Relaxed structures from a DFT study of the reaction Si2H6* → SiH3SiH2* + H* on Mo(110) precovered with 10.7 F per nm²

They can include metastable forms and reference structures, such as a clean host or a free molecule. Learned potentials proposed many of the starting structures, and made any amorphous part.

A slab (F12Mo64), relaxed in rev-vdW-DF2 with the first 32 atoms held:
76
Lattice="10.9074 0 0 -3.6358 10.2836 0 0 0 25" pbc="T T F"
Mo 0 0 6
Mo 2.727 0 6
Mo 5.454 0 6
Mo 8.181 0 6
Mo -0.909 2.571 6
Mo 1.818 2.571 6
Mo 4.545 2.571 6
Mo 7.272 2.571 6
Mo -1.818 5.142 6
Mo 0.909 5.142 6
Mo 3.636 5.142 6
Mo 6.363 5.142 6
Mo -2.727 7.713 6
Mo 0 7.713 6
Mo 2.727 7.713 6
Mo 5.454 7.713 6
Mo 0.909 1.285 8.226
Mo 3.636 1.285 8.226
Mo 6.363 1.285 8.226
Mo 9.089 1.285 8.226
Mo 0 3.856 8.226
Mo 2.727 3.856 8.226
Mo 5.454 3.856 8.226
Mo 8.181 3.856 8.226
Mo -0.909 6.427 8.226
Mo 1.818 6.427 8.226
Mo 4.545 6.427 8.226
Mo 7.272 6.427 8.226
Mo -1.818 8.998 8.226
Mo 0.909 8.998 8.226
Mo 3.636 8.998 8.226
Mo 6.363 8.998 8.226
Mo 8.173 0 10.436
Mo 0.927 5.122 10.438
Mo 6.369 5.123 10.417
Mo 5.44 7.704 10.443
Mo -0.902 10.277 10.398
Mo -0.9 2.561 10.479
Mo 1.831 2.551 10.495
Mo 4.564 2.571 10.48
Mo 7.276 2.572 10.457
Mo -1.817 5.141 10.471
Mo 3.621 5.144 10.475
Mo -2.715 7.699 10.493
Mo 0.008 7.699 10.474
Mo 2.74 7.702 10.506
Mo -3.614 10.265 10.487
Mo 1.849 10.271 10.503
Mo 0.852 9.07 12.549
Mo 3.696 1.238 12.624
Mo 9.151 1.312 12.583
Mo -0.022 3.844 12.62
Mo 8.184 3.825 12.642
Mo 5.403 3.872 12.624
Mo 4.733 6.384 12.628
Mo 7.218 6.419 12.616
Mo 6.316 9.077 12.585
Mo 1.133 1.122 12.665
Mo 6.493 1.215 12.677
Mo 2.792 3.926 12.719
Mo -0.708 6.307 12.681
Mo 1.756 6.359 12.692
Mo -1.704 8.985 12.685
Mo 3.787 9.019 12.782
F 1.944 8.056 14.024
F 7.516 8.104 14.018
F 10.396 0.446 14.083
F 3.966 2.816 14.128
F 1.214 2.882 14.052
F 6.645 3.037 14.114
F 9.425 2.951 14.1
F 8.41 5.513 14.079
F -0.875 7.764 14.231
F 2.492 5.293 14.323
F 4.419 7.587 14.29
F 6.984 0.064 14.372
